Relaxed structures from a DFT study of these cases:
- the reaction Hf(NMe2)4 → C8H23HfN4* + H* (by C-H scission; Hf(NMe2)4 = tetrakis(dimethylamido)hafnium) at a full inhibitor layer of butylphosphonic acid (bound by BuPO3H2 → PC4H10O3* + ½ H2; 5.7 per nm²), less one molecule per cell, on bare Ru(0001)
- tetrakis(dimethylamido)hafnium adsorbed on a full inhibitor layer of butylphosphonic acid (bound by BuPO3H2 → PC4H10O3* + ½ H2; 5.7 per nm²), less one molecule per cell, on bare Ru(0001)
- the reaction Hf(NMe2)4 → Hf(NMe2)3* + NMe2* (Hf(NMe2)4 = tetrakis(dimethylamido)hafnium) at a full inhibitor layer of butylphosphonic acid (bound by BuPO3H2 → PC4H10O3* + ½ H2; 5.7 per nm²), less one molecule per cell, on bare Ru(0001)
- the reaction [C4H10O3P]H* + Hf(NMe2)4 → [C4H10O3P]Hf(NMe2)3* + HNMe2 (Hf(NMe2)4 = tetrakis(dimethylamido)hafnium) at a full inhibitor layer of butylphosphonic acid (bound by BuPO3H2 → PC4H10O3* + ½ H2; 5.7 per nm²), less one molecule per cell, on bare Ru(0001)
- the reaction [C4H10O3P]H* + Hf(NMe2)4 → [C4H10O3P]Hf(NMe2)3* + HNMe2 (Hf(NMe2)4 = tetrakis(dimethylamido)hafnium) at a full inhibitor layer of butylphosphonic acid (bound by BuPO3H2 → PC4H10O3* + ½ H2; 5.7 per nm²) on bare Ru(0001)
- the reaction Hf(NMe2)4 → Hf(NMe2)3* + NMe2* (Hf(NMe2)4 = tetrakis(dimethylamido)hafnium) at a full inhibitor layer of butylphosphonic acid (bound by BuPO3H2 → PC4H10O3* + ½ H2; 5.7 per nm²) on bare Ru(0001)
- tetrakis(dimethylamido)hafnium adsorbed on a full inhibitor layer of butylphosphonic acid (bound by BuPO3H2 → PC4H10O3* + ½ H2; 5.7 per nm²) on bare Ru(0001)
- the reaction Hf(NMe2)4 → C8H23HfN4* + H* (by C-H scission; Hf(NMe2)4 = tetrakis(dimethylamido)hafnium) at a full inhibitor layer of butylphosphonic acid (bound by BuPO3H2 → PC4H10O3* + ½ H2; 5.7 per nm²) on bare Ru(0001)

They can include metastable forms and reference structures, such as a clean host or a free molecule. Learned potentials proposed many of the starting structures, and made any amorphous part.

A slab (C44H114HfN4O27P9Ru100), relaxed in r2SCAN+rVV10 with the first 50 atoms held:
299
Lattice="13.485 0 0 -6.7425 11.6784 0 0 0 35" pbc="T T F"
Ru 0 1.557 6
Ru 2.697 1.557 6
Ru 5.394 1.557 6
Ru 8.091 1.557 6
Ru 10.788 1.557 6
Ru -1.349 3.893 6
Ru 1.348 3.893 6
Ru 4.045 3.893 6
Ru 6.742 3.893 6
Ru 9.439 3.893 6
Ru -2.697 6.229 6
Ru 0 6.229 6
Ru 2.697 6.229 6
Ru 5.394 6.229 6
Ru 8.091 6.229 6
Ru -4.046 8.564 6
Ru -1.349 8.564 6
Ru 1.348 8.564 6
Ru 4.045 8.564 6
Ru 6.742 8.564 6
Ru -5.394 10.9 6
Ru -2.697 10.9 6
Ru 0 10.9 6
Ru 2.697 10.9 6
Ru 5.394 10.9 6
Ru 1.348 0.779 8.126
Ru 4.045 0.779 8.126
Ru 6.742 0.779 8.126
Ru 9.439 0.779 8.126
Ru 12.136 0.779 8.126
Ru 0 3.114 8.126
Ru 2.697 3.114 8.126
Ru 5.394 3.114 8.126
Ru 8.091 3.114 8.126
Ru 10.788 3.114 8.126
Ru -1.349 5.45 8.126
Ru 1.348 5.45 8.126
Ru 4.045 5.45 8.126
Ru 6.742 5.45 8.126
Ru 9.439 5.45 8.126
Ru -2.697 7.786 8.126
Ru 0 7.786 8.126
Ru 2.697 7.786 8.126
Ru 5.394 7.786 8.126
Ru 8.091 7.786 8.126
Ru -4.046 10.121 8.126
Ru -1.349 10.121 8.126
Ru 1.348 10.121 8.126
Ru 4.045 10.121 8.126
Ru 6.742 10.121 8.126
Ru 2.702 1.558 10.249
Ru 5.398 1.553 10.243
Ru 10.787 1.555 10.244
Ru 5.394 6.23 10.249
Ru 0.002 1.563 10.255
Ru 8.09 1.56 10.257
Ru -1.35 3.889 10.267
Ru 1.343 3.899 10.262
Ru 4.04 3.898 10.25
Ru 6.753 3.892 10.254
Ru 9.428 3.892 10.272
Ru -2.702 6.225 10.265
Ru 0 6.224 10.264
Ru 2.689 6.233 10.266
Ru 8.092 6.233 10.257
Ru -4.048 8.561 10.257
Ru -1.346 8.563 10.255
Ru 1.351 8.56 10.267
Ru 4.045 8.564 10.26
Ru 6.743 8.568 10.26
Ru -5.394 10.896 10.261
Ru -2.69 10.895 10.255
Ru 0.009 10.895 10.258
Ru 2.705 10.886 10.258
Ru 5.397 10.896 10.263
Ru 9.435 0.75 12.263
Ru 1.364 0.786 12.282
Ru 4.062 0.781 12.272
Ru 6.732 0.767 12.283
Ru 12.129 0.797 12.27
Ru -0.001 3.111 12.312
Ru 2.691 3.113 12.276
Ru 5.387 3.11 12.256
Ru 8.075 3.087 12.329
Ru 10.771 3.095 12.289
Ru -1.363 5.445 12.302
Ru 6.737 5.444 12.276
Ru 1.349 5.465 12.309
Ru 4.046 5.467 12.291
Ru 9.424 5.456 12.302
Ru -2.693 7.785 12.282
Ru -0.004 7.771 12.285
Ru 2.719 7.804 12.318
Ru 5.398 7.782 12.255
Ru 8.077 7.794 12.3
Ru -4.034 10.122 12.284
Ru -1.316 10.126 12.289
Ru 1.374 10.105 12.286
Ru 4.066 10.095 12.323
Ru 6.75 10.124 12.314
O 9.3 0.599 14.312
O 12.052 0.796 14.317
O 4.059 0.792 14.386
O 2.636 3.132 14.404
O 10.68 3.093 14.378
O 5.207 3.216 14.44
O 6.646 5.273 14.356
O 1.388 5.385 14.447
O 9.452 5.393 14.44
O -0.156 7.696 14.374
O 8.152 7.925 14.393
O -3.923 10.196 14.446
O 1.528 0.621 14.517
O 7.989 2.829 14.52
O 0.092 3.259 14.491
O 4.117 5.493 14.535
O -2.606 8.029 14.511
O -1.129 10.088 14.457
O 4.308 10.059 14.486
O 6.773 0.696 14.563
H 4.263 2.91 14.582
H -0.836 4.456 14.649
O 3.049 7.746 14.58
H -3.302 8.749 14.612
O 6.741 10.433 14.566
H -5.932 11.459 14.585
O -1.536 5.215 14.654
H 3.452 6.823 14.719
H -0.161 11.415 14.757
P 8.178 1.392 14.945
P 1.425 3.918 14.907
P 5.371 4.739 14.947
P -1.17 8.648 14.946
P 5.351 11.085 14.912
P -3.822 11.645 14.919
P 10.55 4.481 14.953
H 5.51 8.514 15.077
O 1.557 9.608 15.481
H 8.199 5.776 15.609
H 1.203 6.546 15.61
O 5.892 7.789 15.622
P 7.473 7.728 15.692
P 2.284 8.373 15.835
O 7.832 6.346 16.344
H 12.33 1.768 16.44
O 1.463 7.133 16.379
C 8.524 1.174 16.7
C 1.526 3.917 16.705
C 10.31 4.307 16.731
C 5.556 4.454 16.71
C -1.255 8.601 16.746
H 7.693 9.849 16.671
C 5.251 11.352 16.703
C -3.776 11.636 16.721
H 8.55 0.083 16.815
H 9.568 1.505 16.75
H 3.422 2.066 16.834
H 9.263 3.994 16.82
H 6.619 4.211 16.765
H 5.029 3.518 16.917
H -4.389 8.83 16.937
H 4.257 9.153 16.94
H 4.179 11.348 16.926
H 1.68 2.88 17.009
H 2.428 4.482 16.966
H 0.032 5.439 17.009
H -2.306 8.404 16.985
C 8.003 8.851 16.971
H -3.295 10.71 17.041
H -4.817 11.557 17.044
H 10.912 3.457 17.063
H -0.698 7.716 17.061
H -1.259 10.728 17.132
H 0.208 0.95 17.15
C 12.598 1 17.172
H -0.539 3.795 17.177
H -3.473 6.384 17.208
C 3.394 8.568 17.233
H 5.686 10.501 17.235
H 4.697 1.038 17.421
C 3.609 1.156 17.409
C 0.293 4.461 17.412
H 0.289 9.968 17.36
H -1.859 5.801 17.549
H 5.491 6.484 17.47
H 3.748 7.569 17.488
C -0.779 9.825 17.52
H 7.547 2.879 17.609
C -2.915 5.53 17.599
C 7.725 1.824 17.823
C 5.215 5.479 17.781
H 6.74 1.356 17.91
H 4.133 5.486 17.95
H 2.554 10.268 18.265
C 7.516 8.505 18.375
H 6.421 8.557 18.414
C 2.696 9.196 18.441
H 11.014 1.388 18.535
C 12.105 1.398 18.562
H 7.783 7.472 18.62
H 1.695 8.771 18.57
C 3.061 1.304 18.826
H 1.973 1.429 18.76
H -1.09 2.432 18.772
C 0.454 4.568 18.928
H 7.012 5.294 18.913
H 2.276 5.762 18.911
H 9.405 2.306 19.047
C -1.087 9.654 19.001
C 8.488 1.717 19.143
H 3.507 3.409 19.072
C 5.941 5.12 19.073
H 9.102 5.086 19.105
C 10.176 5.3 19.052
H 0.803 6.697 19.072
H -2.163 9.478 19.131
H 5.836 4.048 19.248
H -5.636 10.478 19.152
H 8.812 0.679 19.28
H 0.893 3.639 19.315
H 3.218 0.366 19.372
H 10.679 4.401 19.434
H -0.539 4.643 19.383
C 1.286 5.764 19.372
H -0.599 8.74 19.361
C -5.374 9.449 19.412
H -4.28 9.399 19.352
H 5.562 0.064 19.537
H -3.445 7.402 19.53
H 5.597 11.143 19.534
C 3.656 2.464 19.602
H 4.526 9.274 19.564
C 12.567 0.518 19.714
H 4.731 2.329 19.742
C 3.484 8.977 19.726
H 0.415 11.021 19.737
C -0.655 10.836 19.846
H 0.159 0.604 19.878
C -2.972 6.499 19.923
H -1.893 6.684 19.937
H 3.505 7.904 19.939
H 5.599 6.955 20.179
H 7.551 3.265 20.336
C 5.462 5.879 20.298
C 7.744 2.192 20.381
H 6.788 1.682 20.503
H 4.399 5.696 20.479
H 1.42 5.78 20.456
H 12.071 0.801 20.646
H 3.203 2.564 20.591
C 7.664 9.136 20.831
H 2.936 10.807 20.756
H 6.577 9.206 20.928
C 2.911 9.726 20.919
H -0.86 10.677 20.907
H -3.303 6.377 20.957
H 7.958 8.121 21.115
H 1.87 9.443 21.093
H 6.008 5.573 21.194
H 8.334 2.003 21.28
H -0.156 7.881 21.46
H -1.412 4.885 21.575
H -2.469 8.829 21.57
H -5.378 9.827 21.552
H 8.278 5.115 21.725
H 3.471 9.514 21.832
H -1.328 3.142 21.872
H 0.152 4.12 21.874
C -0.907 4.114 22.174
H 9.634 4.067 22.159
C 8.813 4.659 22.574
C -0.186 7.819 22.56
C -2.4 8.729 22.665
H 0.455 6.985 22.863
H 0.265 8.745 22.947
H -3.416 8.571 23.039
H 8.111 3.961 23.056
N -1.533 7.637 23.054
H -2.042 9.691 23.061
H 7.662 6.98 23.304
N 9.307 5.655 23.494
N -1.069 4.374 23.59
Hf -2.228 5.985 24.02
C 8.229 6.431 24.072
H -0.657 2.406 24.236
H 0.749 3.479 24.193
C -0.33 3.442 24.407
H 7.51 5.795 24.611
H 8.617 7.164 24.787
H -0.469 3.669 25.466
N -2.183 6.38 26.007
H -1.277 8.261 26.085
H 10.319 4.534 26.262
C -1.704 7.517 26.759
C -2.793 5.376 26.858
H -2.514 7.996 27.331
H 9.836 5.78 27.42
H -0.928 7.228 27.483
H -2.079 4.969 27.588

A slab (C44H114HfN4O27P9Ru100), relaxed in r2SCAN+rVV10 with the first 50 atoms held:
299
Lattice="13.485 0 0 -6.7425 11.6784 0 0 0 35" pbc="T T F"
Ru 0 1.557 6
Ru 2.697 1.557 6
Ru 5.394 1.557 6
Ru 8.091 1.557 6
Ru 10.788 1.557 6
Ru -1.349 3.893 6
Ru 1.348 3.893 6
Ru 4.045 3.893 6
Ru 6.742 3.893 6
Ru 9.439 3.893 6
Ru -2.697 6.229 6
Ru 0 6.229 6
Ru 2.697 6.229 6
Ru 5.394 6.229 6
Ru 8.091 6.229 6
Ru -4.046 8.564 6
Ru -1.349 8.564 6
Ru 1.348 8.564 6
Ru 4.045 8.564 6
Ru 6.742 8.564 6
Ru -5.394 10.9 6
Ru -2.697 10.9 6
Ru 0 10.9 6
Ru 2.697 10.9 6
Ru 5.394 10.9 6
Ru 1.348 0.779 8.126
Ru 4.045 0.779 8.126
Ru 6.742 0.779 8.126
Ru 9.439 0.779 8.126
Ru 12.136 0.779 8.126
Ru 0 3.114 8.126
Ru 2.697 3.114 8.126
Ru 5.394 3.114 8.126
Ru 8.091 3.114 8.126
Ru 10.788 3.114 8.126
Ru -1.349 5.45 8.126
Ru 1.348 5.45 8.126
Ru 4.045 5.45 8.126
Ru 6.742 5.45 8.126
Ru 9.439 5.45 8.126
Ru -2.697 7.786 8.126
Ru 0 7.786 8.126
Ru 2.697 7.786 8.126
Ru 5.394 7.786 8.126
Ru 8.091 7.786 8.126
Ru -4.046 10.121 8.126
Ru -1.349 10.121 8.126
Ru 1.348 10.121 8.126
Ru 4.045 10.121 8.126
Ru 6.742 10.121 8.126
Ru 2.702 1.559 10.248
Ru 5.399 1.552 10.245
Ru 10.785 1.553 10.245
Ru 5.393 6.229 10.25
Ru 0.002 1.561 10.251
Ru 8.091 1.561 10.259
Ru -1.346 3.9 10.266
Ru 1.345 3.9 10.259
Ru 4.04 3.898 10.25
Ru 6.754 3.891 10.255
Ru 9.426 3.893 10.265
Ru -2.697 6.224 10.272
Ru -0.002 6.224 10.267
Ru 2.688 6.233 10.268
Ru 8.092 6.232 10.256
Ru -4.048 8.56 10.258
Ru -1.346 8.565 10.255
Ru 1.353 8.561 10.264
Ru 4.045 8.563 10.259
Ru 6.742 8.566 10.259
Ru -5.394 10.895 10.26
Ru -2.691 10.896 10.254
Ru 0.009 10.898 10.257
Ru 2.706 10.889 10.258
Ru 5.397 10.894 10.261
Ru 1.362 0.784 12.28
Ru 4.061 0.782 12.271
Ru 6.737 0.772 12.287
Ru 9.439 0.753 12.269
Ru 12.129 0.79 12.267
Ru 0 3.104 12.297
Ru 2.688 3.114 12.278
Ru 5.385 3.109 12.257
Ru 8.085 3.089 12.331
Ru 10.781 3.105 12.272
Ru 6.735 5.442 12.278
Ru 9.42 5.442 12.296
Ru -1.359 5.455 12.333
Ru 1.339 5.457 12.314
Ru 4.04 5.466 12.293
Ru -2.69 7.79 12.287
Ru 0.001 7.78 12.282
Ru 2.717 7.802 12.32
Ru 5.397 7.78 12.255
Ru 8.078 7.79 12.299
Ru -4.036 10.12 12.282
Ru -1.315 10.135 12.289
Ru 1.375 10.108 12.282
Ru 4.062 10.094 12.319
Ru 6.749 10.12 12.314
O 9.325 0.611 14.328
O 12.045 0.789 14.335
O 4.054 0.792 14.385
O 0.068 3.101 14.439
O 2.598 3.132 14.395
O 5.182 3.21 14.438
O 1.309 5.329 14.433
O 6.629 5.262 14.359
O 9.418 5.283 14.409
O -0.11 7.764 14.359
O 8.17 7.892 14.389
O -3.928 10.192 14.445
O 1.526 0.611 14.524
O 8.054 2.848 14.527
O 10.884 3.189 14.481
O 4.099 5.487 14.537
O -2.581 8.071 14.514
O -1.118 10.131 14.461
O 4.285 10.058 14.471
O 6.795 0.73 14.582
H -1.646 2.917 14.604
H 4.233 2.914 14.574
O -1.516 5.459 14.557
O 3.029 7.731 14.586
H -3.266 8.809 14.608
O 6.726 10.417 14.563
H -5.927 11.466 14.589
H 3.436 6.807 14.715
H -0.156 11.45 14.771
P 1.328 3.859 14.882
P 5.351 4.731 14.948
P -1.142 8.686 14.945
P 5.339 11.064 14.91
P -3.82 11.639 14.922
P 8.207 1.41 14.961
P 10.717 4.736 14.966
H 5.554 8.475 15.064
H 8.161 5.707 15.602
H 1.161 6.503 15.599
O 5.919 7.765 15.635
O 1.568 9.589 15.555
P 7.502 7.687 15.692
P 2.27 8.327 15.859
O 7.855 6.302 16.341
O 1.44 7.079 16.372
H 12.287 1.72 16.53
C 8.557 1.208 16.72
C 1.455 3.845 16.682
H 6.594 4.144 16.745
C 5.541 4.427 16.706
C 10.43 4.488 16.734
C -1.221 8.626 16.746
H 7.729 9.806 16.657
C 5.235 11.291 16.706
C -3.763 11.626 16.722
H 9.611 1.509 16.761
H 3.409 2.061 16.832
H 9.394 4.129 16.76
H 8.551 0.119 16.858
H 4.985 3.508 16.909
H 2.376 4.394 16.911
H -4.349 8.792 16.92
H 4.164 11.279 16.933
H 1.611 2.802 16.967
H -0.659 7.74 17.047
H -2.27 8.421 16.982
C 8.043 8.81 16.963
H 4.266 9.046 16.961
H -3.268 10.705 17.037
H 0.196 0.885 17.14
H 11.04 3.638 17.051
H -0.011 5.377 17.063
H -4.8 11.535 17.053
C 12.589 0.921 17.21
H 5.675 10.426 17.209
H -1.234 10.748 17.17
H -0.577 3.736 17.263
C 3.388 8.482 17.255
H 4.704 1.049 17.406
C 3.614 1.155 17.405
H -3.47 6.504 17.369
H 0.315 9.988 17.393
C 0.267 4.397 17.453
H 5.515 6.457 17.477
H 3.719 7.476 17.509
C -0.754 9.839 17.543
H 7.702 2.973 17.629
C -2.879 5.648 17.701
H -1.835 5.968 17.716
C 7.791 1.906 17.838
C 5.244 5.452 17.791
H 6.77 1.515 17.907
H 4.168 5.463 17.992
H 2.575 10.2 18.275
C 7.566 8.474 18.372
H 6.473 8.562 18.427
C 2.707 9.128 18.463
C 12.148 1.261 18.631
H 7.802 7.432 18.611
H 1.702 8.715 18.601
H 11.057 1.235 18.652
C 3.078 1.296 18.826
H 1.988 1.412 18.768
H 2.329 5.671 18.777
H -1.05 2.292 18.859
H 7.071 5.251 18.867
C 0.513 4.485 18.961
C -1.069 9.643 19.021
H 9.479 2.255 19.099
H 3.512 3.404 19.069
H 9.119 4.976 19.094
C 6.005 5.083 19.059
C 10.182 5.244 19.106
H -2.143 9.454 19.142
H -5.464 10.432 19.122
C 8.522 1.73 19.17
H 5.899 4.011 19.234
H 0.905 6.602 19.194
H 8.769 0.67 19.297
H 0.949 3.539 19.307
H -4.187 9.268 19.349
H 3.247 0.359 19.37
H 10.717 4.33 19.387
C 1.41 5.647 19.366
H -0.571 8.73 19.372
C -5.274 9.393 19.401
H -0.447 4.582 19.483
H 5.74 10.974 19.488
H 5.583 0.057 19.551
C 3.668 2.461 19.599
H 4.549 9.189 19.568
C 12.678 0.344 19.721
H 4.744 2.332 19.737
C 3.502 8.916 19.744
H 0.419 10.998 19.814
H 0.271 0.461 19.854
H -3.568 7.249 19.884
C -0.656 10.824 19.882
H 3.505 7.848 19.98
C -3.045 6.326 20.143
H -1.98 6.56 20.206
H 5.697 6.919 20.177
C 5.568 5.842 20.3
C 7.789 2.235 20.404
H 7.695 3.323 20.393
H 1.689 5.591 20.421
H 6.786 1.812 20.482
H 4.513 5.656 20.519
H 3.217 2.558 20.59
H 12.206 0.557 20.682
H 3.002 10.781 20.732
C 7.731 9.134 20.82
H 11.636 2.946 20.882
H 6.653 9.291 20.908
C 2.958 9.706 20.926
H -0.904 10.67 20.935
H -3.379 6.023 21.139
H 7.94 8.103 21.116
H 1.914 9.446 21.122
H 6.147 5.536 21.175
H 8.332 1.96 21.312
H -5.262 9.795 21.536
H -0.487 8.128 21.645
H -0.042 6.414 21.695
H 0.405 3.242 21.844
H 10.232 3.533 21.782
H 3.528 9.509 21.836
C 11.211 3.058 21.888
H 11.052 2.04 22.284
C -0.154 7.311 22.305
N -1.412 3.843 22.742
H 7.924 6.373 22.736
H 0.841 7.593 22.687
C -0.084 3.272 22.83
H -0.1 2.243 23.22
H 8.125 3.956 23.344
N -1.095 7.073 23.373
H 9.127 7.505 23.371
H 0.553 3.866 23.494
C 8.561 6.601 23.605
H -1.72 9.083 23.624
N 9.455 5.51 23.906
Hf -2.01 5.361 23.965
C 8.749 4.277 24.192
C -1.298 8.246 24.2
H 9.456 3.46 24.394
H 7.888 6.826 24.446
H -0.358 8.597 24.652
H -1.992 8.029 25.021
H 8.095 4.368 25.072
H 0.563 5.7 25.435
N -1.375 5.017 25.88
C -0.002 5.267 26.267
H 0.514 4.347 26.58
H 10.298 4.326 26.684
C -2.149 4.492 26.981
H 0.06 5.976 27.108
H -1.748 3.535 27.349
H -2.159 5.187 27.836

A slab (C36H90O27P9Ru100), relaxed in r2SCAN+rVV10 with the first 50 atoms held:
262
Lattice="13.485 0 0 -6.7425 11.6784 0 0 0 30" pbc="T T F"
Ru 0 1.557 6
Ru 2.697 1.557 6
Ru 5.394 1.557 6
Ru 8.091 1.557 6
Ru 10.788 1.557 6
Ru -1.349 3.893 6
Ru 1.348 3.893 6
Ru 4.045 3.893 6
Ru 6.742 3.893 6
Ru 9.439 3.893 6
Ru -2.697 6.229 6
Ru 0 6.229 6
Ru 2.697 6.229 6
Ru 5.394 6.229 6
Ru 8.091 6.229 6
Ru -4.046 8.564 6
Ru -1.349 8.564 6
Ru 1.348 8.564 6
Ru 4.045 8.564 6
Ru 6.742 8.564 6
Ru -5.394 10.9 6
Ru -2.697 10.9 6
Ru 0 10.9 6
Ru 2.697 10.9 6
Ru 5.394 10.9 6
Ru 1.348 0.779 8.126
Ru 4.045 0.779 8.126
Ru 6.742 0.779 8.126
Ru 9.439 0.779 8.126
Ru 12.136 0.779 8.126
Ru 0 3.114 8.126
Ru 2.697 3.114 8.126
Ru 5.394 3.114 8.126
Ru 8.091 3.114 8.126
Ru 10.788 3.114 8.126
Ru -1.349 5.45 8.126
Ru 1.348 5.45 8.126
Ru 4.045 5.45 8.126
Ru 6.742 5.45 8.126
Ru 9.439 5.45 8.126
Ru -2.697 7.786 8.126
Ru 0 7.786 8.126
Ru 2.697 7.786 8.126
Ru 5.394 7.786 8.126
Ru 8.091 7.786 8.126
Ru -4.046 10.121 8.126
Ru -1.349 10.121 8.126
Ru 1.348 10.121 8.126
Ru 4.045 10.121 8.126
Ru 6.742 10.121 8.126
Ru 5.394 1.555 10.241
Ru 10.787 1.554 10.24
Ru 4.041 3.9 10.248
Ru -1.343 8.564 10.249
Ru 0.007 1.561 10.256
Ru 2.698 1.554 10.251
Ru 8.092 1.563 10.251
Ru -1.35 3.887 10.264
Ru 1.342 3.901 10.258
Ru 6.75 3.894 10.259
Ru 9.425 3.892 10.268
Ru -2.703 6.218 10.255
Ru 0.001 6.222 10.261
Ru 2.689 6.235 10.268
Ru 5.397 6.233 10.255
Ru 8.089 6.236 10.262
Ru -4.055 8.567 10.258
Ru 1.354 8.562 10.268
Ru 4.046 8.565 10.265
Ru 6.743 8.572 10.268
Ru -5.393 10.899 10.271
Ru -2.69 10.893 10.259
Ru 0.007 10.888 10.253
Ru 2.705 10.885 10.263
Ru 5.398 10.894 10.265
Ru 1.364 0.792 12.294
Ru 4.059 0.78 12.272
Ru 6.736 0.752 12.255
Ru 9.428 0.756 12.265
Ru 12.129 0.802 12.258
Ru 0.001 3.11 12.308
Ru 2.69 3.11 12.263
Ru 5.382 3.113 12.259
Ru 8.07 3.093 12.328
Ru 10.768 3.097 12.281
Ru -1.361 5.442 12.297
Ru 6.741 5.445 12.294
Ru 1.349 5.462 12.311
Ru 4.048 5.472 12.289
Ru 9.426 5.455 12.297
Ru -2.696 7.773 12.255
Ru 0 7.763 12.277
Ru 2.717 7.807 12.322
Ru 5.4 7.787 12.264
Ru 8.072 7.801 12.314
Ru -4.03 10.129 12.299
Ru -1.317 10.109 12.299
Ru 1.365 10.106 12.293
Ru 4.07 10.1 12.331
Ru 6.758 10.139 12.33
O 9.226 0.618 14.315
O 12.051 0.837 14.288
O -0.166 7.627 14.349
O 6.76 0.639 14.448
O 4.149 0.777 14.403
O 2.645 3.12 14.374
O 10.664 3.098 14.352
O 6.647 5.251 14.416
O 9.455 5.407 14.404
O -2.633 7.88 14.417
O 8.129 7.959 14.43
O -3.867 10.177 14.446
O 7.956 2.866 14.548
H 4.151 3.007 14.548
O 0.102 3.226 14.48
O 5.149 3.221 14.46
O 1.389 5.362 14.459
O 4.115 5.515 14.514
O -1.204 9.985 14.451
O 4.339 10.096 14.498
O 3.02 7.778 14.589
H -3.379 8.511 14.583
O 6.77 10.488 14.586
H 5.829 0.863 14.711
H -0.857 4.442 14.689
O -1.544 5.197 14.709
H 3.438 6.867 14.727
H -5.784 11.512 14.799
O 1.684 0.605 14.899
P 8.097 1.413 14.929
P 1.426 3.892 14.903
P 10.519 4.481 14.946
P -1.218 8.55 14.909
P 5.385 11.138 14.907
P 5.34 4.739 14.963
P -3.658 11.565 15.031
H 5.407 8.645 15.064
O 1.442 9.568 15.492
H 1.238 6.498 15.643
O 5.807 7.883 15.556
H 7.736 5.763 15.664
P 7.378 7.814 15.701
P 2.233 8.378 15.851
H 12.178 1.896 16.389
O 7.667 6.431 16.395
O 1.494 7.093 16.409
H 9.148 3.854 16.647
C 8.285 1.072 16.683
C 1.588 3.816 16.687
C 10.185 4.21 16.694
C 5.378 4.483 16.746
C -1.487 8.296 16.669
H -5.73 9.939 16.707
H -2.056 11.281 16.681
C 5.228 11.474 16.683
H 1.46 11.656 16.718
H -1.399 7.209 16.765
H -2.555 8.506 16.785
C -3.144 11.383 16.754
H 9.336 1.311 16.881
H 1.707 2.753 16.907
H 4.796 3.566 16.901
H 2.543 4.298 16.918
H 3.976 9.541 16.86
H 4.148 11.458 16.858
H 10.782 3.349 17.003
H 6.413 4.22 16.974
C 7.907 8.905 17.017
H 0.114 1.17 17.082
C 12.505 1.158 17.126
H -4.499 8.732 17.079
H -3.514 10.425 17.115
C 3.358 8.722 17.203
H 0.323 5.455 17.324
H -3.577 6.267 17.302
H 5.658 10.657 17.27
H 3.586 1.763 17.434
H -0.45 3.88 17.371
H 3.85 5.832 17.441
H 4.013 7.87 17.368
H 6.345 1.616 17.498
C 0.49 4.404 17.564
H 5.485 6.458 17.584
H -0.613 10.047 17.616
C 7.411 1.737 17.733
H 7.603 2.813 17.746
C 10.293 5.333 17.718
C 4.88 5.559 17.694
C 3.235 0.781 17.769
H 0.269 8.554 17.849
C -0.729 8.973 17.794
H 2.145 0.855 17.856
H -2.143 5.5 17.978
H 6.205 8.839 18.348
H 1.855 9.839 18.288
C 7.277 8.615 18.378
C 12.027 1.53 18.531
C 2.639 9.106 18.499
H 10.945 1.357 18.595
H 7.363 7.548 18.609
H -1.321 2.603 18.692
H 8.44 4.888 18.68
H 2.139 8.225 18.917
C 0.882 4.282 19.034
C 9.495 4.977 18.969
H -2.472 9.128 19.037
C 3.834 0.459 19.136
H 4.926 0.477 19.053
C 7.704 1.171 19.121
C 4.94 5.074 19.137
C -1.461 8.712 19.107
H 3.96 10.652 19.142
H 7.348 0.135 19.163
H 4.325 4.171 19.231
H 1.87 4.739 19.164
H -1.599 7.631 19.215
H -5.578 10.489 19.225
H 8.791 1.116 19.257
H 1.005 3.222 19.288
H 9.8 3.982 19.321
H 5.966 4.765 19.369
H -3.169 11.108 19.402
H -4.47 9.165 19.499
C 7.951 9.425 19.48
C 3.59 9.7 19.529
H 0.316 0.999 19.642
H 4.462 9.048 19.633
H 5.872 11.381 19.557
C 12.731 0.782 19.653
H -0.201 6.002 19.773
H 9.362 6.99 19.754
H -1.096 4.487 19.911
H 3.471 6.475 19.904
H 3.553 2.436 19.996
C -0.102 4.936 19.992
H 6.024 2.137 20.107
C 9.626 5.988 20.098
C 4.479 6.121 20.139
H 5.144 6.988 20.127
C 3.372 1.389 20.246
C 7.097 1.992 20.249
H 7.556 2.982 20.294
C -0.763 9.26 20.34
H -0.65 10.346 20.284
H 2.3 1.28 20.427
H 0.235 8.831 20.45
H -2.835 6.033 20.477
H 12.344 1.07 20.634
H 2.082 10.568 20.824
H 8.972 5.737 20.937
C 7.352 9.189 20.858
H 6.298 9.472 20.889
C 2.955 9.916 20.894
H 0.223 4.837 21.03
H 7.421 8.134 21.135
H 3.888 1.177 21.184
H 7.243 1.512 21.22
H 4.466 5.726 21.157
H -1.325 9.033 21.249
H 2.626 8.968 21.328
H -5.612 9.769 21.622
H 3.659 10.374 21.592
